Relaxed surfaces of Ti4Cu2O (Fd-3m)

Miller indices refer to the conventional cell with roughly a = 11.4 Å. A slab's termination, or an adsorbate's site, needn't be the most stable one. Unless it was free, the lattice is the bulk crystal's, which may come from another functional.

A (111) slab with CO2H added as an adsorbate (CCu16HO10Ti32, net moment 18.2 μB), relaxed in r2SCAN with the first 28 atoms held:
60
Lattice="8.0541 0 0 -4.0271 6.9751 0 0 0 26.321" pbc="T T F"
Cu 0.747 2.756 6.001
Cu 3.28 2.756 6.001
Cu 2.014 4.95 6.001
Ti 4.527 0.288 6.316
Ti 7.554 0.288 6.316
Ti 6.041 2.911 6.316
Cu -2.014 5.813 6.717
Ti 2.014 1.194 7.453
O 6.041 1.163 7.481
Ti 0.027 4.634 7.453
Ti 4 4.634 7.453
Cu 2.014 3.488 8.389
Ti -0.527 2.021 8.723
Ti 4.554 2.021 8.723
Ti 2.014 6.421 8.723
Cu -2.014 4.241 8.845
Cu -3.375 6.598 8.845
Cu -0.652 6.598 8.845
Ti 2.014 1.783 10.378
Ti 0.537 4.34 10.378
Ti 3.49 4.34 10.378
O 0 2.325 10.762
O 4.027 2.325 10.762
Ti -2.014 5.813 10.762
O 2.014 5.813 10.762
Ti 4.564 0.31 11.145
Ti 7.517 0.31 11.145
Ti 6.041 2.867 11.145
Cu 2.021 0.404 12.671
Cu -0.659 5.026 12.679
Cu 4.687 5.025 12.675
Ti 0.533 2.637 12.79
Ti 3.492 2.636 12.79
Ti 2.013 5.198 12.791
Cu 6.036 1.168 13.209
Ti 8.042 0.013 14.032
O 2.008 3.494 14.046
Ti 6.038 3.48 14.074
Ti 0.014 6.972 14.064
Cu -2.008 5.799 14.842
Ti 1.994 1.799 15.286
Ti 0.557 4.323 15.35
Ti 3.463 4.349 15.305
Cu -0.721 1.91 15.491
Cu 4.725 1.917 15.463
Cu 2.024 6.637 15.497
Ti -0.604 6.621 16.917
Ti -3.419 6.65 16.918
Ti -2.04 4.123 16.975
O 2.036 1.176 17.302
O -0.019 4.617 17.414
O 3.992 4.661 17.35
Ti 3.377 2.699 17.52
Ti 5.936 1.157 17.563
Ti 0.458 2.568 17.705
Ti 1.952 5.212 17.682
C -0.24 0.414 18.632
O 2.56 6.851 18.951
O 0.174 1.466 19.573
H 0.976 1.171 20.02

A (111) slab with CO2H added as an adsorbate (CCu16HO10Ti32, net moment 18.8 μB), relaxed in r2SCAN with the first 28 atoms held:
60
Lattice="8.0541 0 0 -4.0271 6.9751 0 0 0 26.321" pbc="T T F"
Cu 0.747 2.756 6.001
Cu 3.28 2.756 6.001
Cu 2.014 4.95 6.001
Ti 4.527 0.288 6.316
Ti 7.554 0.288 6.316
Ti 6.041 2.911 6.316
Cu -2.014 5.813 6.717
Ti 2.014 1.194 7.453
O 6.041 1.163 7.481
Ti 0.027 4.634 7.453
Ti 4 4.634 7.453
Cu 2.014 3.488 8.389
Ti -0.527 2.021 8.723
Ti 4.554 2.021 8.723
Ti 2.014 6.421 8.723
Cu -2.014 4.241 8.845
Cu -3.375 6.598 8.845
Cu -0.652 6.598 8.845
Ti 2.014 1.783 10.378
Ti 0.537 4.34 10.378
Ti 3.49 4.34 10.378
O 0 2.325 10.762
O 4.027 2.325 10.762
Ti -2.014 5.813 10.762
O 2.014 5.813 10.762
Ti 4.564 0.31 11.145
Ti 7.517 0.31 11.145
Ti 6.041 2.867 11.145
Cu 2.009 0.401 12.677
Cu -0.657 5.025 12.669
Cu 4.687 5.034 12.681
Ti 0.533 2.633 12.79
Ti 3.496 2.634 12.79
Ti 2.013 5.197 12.79
Cu 6.039 1.165 13.208
O 2.022 3.484 14.047
Ti 8.049 0.004 14.07
Ti -2 3.494 14.069
Ti 0 6.961 14.054
Cu -2.025 5.825 14.908
Ti 2.003 1.792 15.3
Ti 0.567 4.317 15.312
Ti 3.478 4.352 15.305
Cu 4.739 1.912 15.42
Cu -0.73 1.899 15.489
Cu 2.008 6.64 15.466
Ti -2.003 4.132 16.941
Ti -0.558 6.642 16.954
Ti -3.481 6.673 17.096
O 2.106 1.17 17.314
O 4.062 4.579 17.319
O 0.033 4.618 17.371
Ti 5.912 1.196 17.541
Ti 3.472 2.655 17.539
Ti 0.543 2.564 17.595
Ti 2.009 5.197 17.584
O 3.058 6.694 18.564
C -0.388 1 18.691
O 0.331 1.185 19.88
H -0.249 1.585 20.541

A (111) slab with CO2H added as an adsorbate (CCu16HO10Ti32, net moment 16.3 μB), relaxed in r2SCAN with the first 28 atoms held:
60
Lattice="8.0541 0 0 -4.0271 6.9751 0 0 0 26.321" pbc="T T F"
Cu 0.747 2.756 6.001
Cu 3.28 2.756 6.001
Cu 2.014 4.95 6.001
Ti 4.527 0.288 6.316
Ti 7.554 0.288 6.316
Ti 6.041 2.911 6.316
Cu -2.014 5.813 6.717
Ti 2.014 1.194 7.453
O 6.041 1.163 7.481
Ti 0.027 4.634 7.453
Ti 4 4.634 7.453
Cu 2.014 3.488 8.389
Ti -0.527 2.021 8.723
Ti 4.554 2.021 8.723
Ti 2.014 6.421 8.723
Cu -2.014 4.241 8.845
Cu -3.375 6.598 8.845
Cu -0.652 6.598 8.845
Ti 2.014 1.783 10.378
Ti 0.537 4.34 10.378
Ti 3.49 4.34 10.378
O 0 2.325 10.762
O 4.027 2.325 10.762
Ti -2.014 5.813 10.762
O 2.014 5.813 10.762
Ti 4.564 0.31 11.145
Ti 7.517 0.31 11.145
Ti 6.041 2.867 11.145
Cu 2.01 0.397 12.684
Cu -0.653 5.034 12.673
Cu 4.681 5.039 12.676
Ti 0.533 2.632 12.789
Ti 3.492 2.628 12.785
Ti 2.012 5.198 12.786
Cu 6.033 1.159 13.208
Ti -2.003 3.49 14.047
O 2.016 3.485 14.042
Ti 8.037 0.007 14.077
Ti 0.001 6.959 14.085
Cu -2.041 5.811 14.889
Ti 1.987 1.798 15.3
Ti 0.589 4.346 15.342
Ti 3.483 4.343 15.26
Cu 4.751 1.91 15.423
Cu -0.712 1.933 15.478
Cu 2.02 6.671 15.545
Ti -0.611 6.626 16.907
Ti -2.005 4.138 16.972
Ti -3.514 6.656 17.088
O 4.057 4.56 17.243
O 2.071 1.178 17.327
O 0.036 4.653 17.379
Ti 3.442 2.653 17.494
Ti 5.942 1.335 17.558
Ti 0.535 2.679 17.61
Ti 2.155 5.262 17.672
O -0.293 1.035 18.555
C 3.234 6.739 18.985
O 1.829 6.77 18.972
H 3.632 6.497 19.975

A (111) slab with H2O added as an adsorbate (Cu16H2O9Ti32, net moment 18.6 μB), relaxed in r2SCAN with the first 28 atoms held:
59
Lattice="8.0541 0 0 -4.0271 6.9751 0 0 0 26.321" pbc="T T F"
Ti 6.041 1.163 6.294
Ti 0.549 2.642 6.275
Ti 3.478 2.642 6.275
Ti 2.014 5.178 6.275
O 2.014 1.159 6.45
O -0.003 4.652 6.45
O 4.03 4.652 6.45
Ti -2.014 4.157 6.854
Ti -3.447 6.64 6.854
Ti -0.58 6.64 6.854
Cu -0.724 1.907 8.361
Cu 4.751 1.907 8.361
Cu 2.014 6.649 8.361
Ti 2.014 1.79 8.525
Ti 0.544 4.336 8.525
Ti 3.484 4.336 8.525
Cu -2.014 5.813 8.937
Ti 0 0 9.771
Ti 4.027 0 9.771
Ti -2.014 3.488 9.771
O 2.014 3.488 9.771
Cu 6.041 1.163 10.604
Ti 0.537 2.635 11.032
Ti 3.49 2.635 11.032
Ti 2.014 5.192 11.032
Cu 2.014 0.397 11.145
Cu -0.663 5.033 11.145
Cu 4.69 5.033 11.145
Ti 4.566 0.312 12.678
Ti 7.514 0.312 12.678
Ti 6.04 2.867 12.683
O 0 2.326 13.061
O 4.026 2.326 13.061
Ti -2.014 5.807 13.05
O 2.013 5.811 13.058
Ti 2.013 1.765 13.445
Ti 0.523 4.349 13.449
Ti 3.503 4.349 13.449
Cu -2.014 4.247 14.993
Cu -3.383 6.591 14.965
Cu -0.645 6.591 14.965
Ti -0.53 2.025 15.103
Ti 4.556 2.025 15.102
Ti 2.013 6.425 15.095
Cu 2.013 3.493 15.429
Ti 2.012 1.188 16.325
O 6.04 1.176 16.345
Ti 0.028 4.631 16.369
Ti 3.998 4.632 16.369
Cu -2.015 5.838 17.091
Ti 4.521 0.28 17.488
Ti 7.558 0.28 17.489
Ti 6.039 2.89 17.603
Cu 0.761 2.74 17.795
Cu 3.264 2.74 17.794
Cu 2.012 4.954 17.83
O -2.014 3.667 19.613
H -1.233 4.248 19.618
H 5.275 4.268 19.606

A (111) slab with NH3 added as an adsorbate (Cu16H3NO8Ti32, net moment 18.9 μB), relaxed in r2SCAN with the first 28 atoms held:
60
Lattice="8.0541 0 0 -4.0271 6.9751 0 0 0 26.321" pbc="T T F"
Ti 6.041 1.163 6.294
Ti 0.549 2.642 6.275
Ti 3.478 2.642 6.275
Ti 2.014 5.178 6.275
O 2.014 1.159 6.45
O -0.003 4.652 6.45
O 4.03 4.652 6.45
Ti -2.014 4.157 6.854
Ti -3.447 6.64 6.854
Ti -0.58 6.64 6.854
Cu -0.724 1.907 8.361
Cu 4.751 1.907 8.361
Cu 2.014 6.649 8.361
Ti 2.014 1.79 8.525
Ti 0.544 4.336 8.525
Ti 3.484 4.336 8.525
Cu -2.014 5.813 8.937
Ti 0 0 9.771
Ti 4.027 0 9.771
Ti -2.014 3.488 9.771
O 2.014 3.488 9.771
Cu 6.041 1.163 10.604
Ti 0.537 2.635 11.032
Ti 3.49 2.635 11.032
Ti 2.014 5.192 11.032
Cu 2.014 0.397 11.145
Cu -0.663 5.033 11.145
Cu 4.69 5.033 11.145
Ti 4.566 0.312 12.677
Ti 7.515 0.312 12.677
Ti 6.041 2.868 12.681
O 0.001 2.327 13.06
O 4.026 2.327 13.06
Ti -2.013 5.809 13.051
O 2.014 5.812 13.058
Ti 2.014 1.765 13.447
Ti 0.523 4.35 13.449
Ti 3.504 4.35 13.449
Cu -2.013 4.245 14.989
Cu -3.383 6.59 14.967
Cu -0.643 6.59 14.967
Ti -0.528 2.027 15.102
Ti 4.556 2.027 15.102
Ti 2.014 6.425 15.096
Cu 2.014 3.494 15.43
Ti 2.014 1.188 16.33
O 6.041 1.184 16.348
Ti 0.024 4.624 16.376
Ti 4.005 4.624 16.376
Cu -2.013 5.831 17.089
Ti 4.527 0.279 17.484
Ti 7.556 0.279 17.484
Ti 6.041 2.891 17.615
Cu 0.767 2.73 17.804
Cu 3.262 2.73 17.804
Cu 2.014 4.951 17.823
N -2.01 3.561 19.724
H -1.191 4.146 19.859
H 5.218 4.135 19.871
H 6.053 2.814 20.41
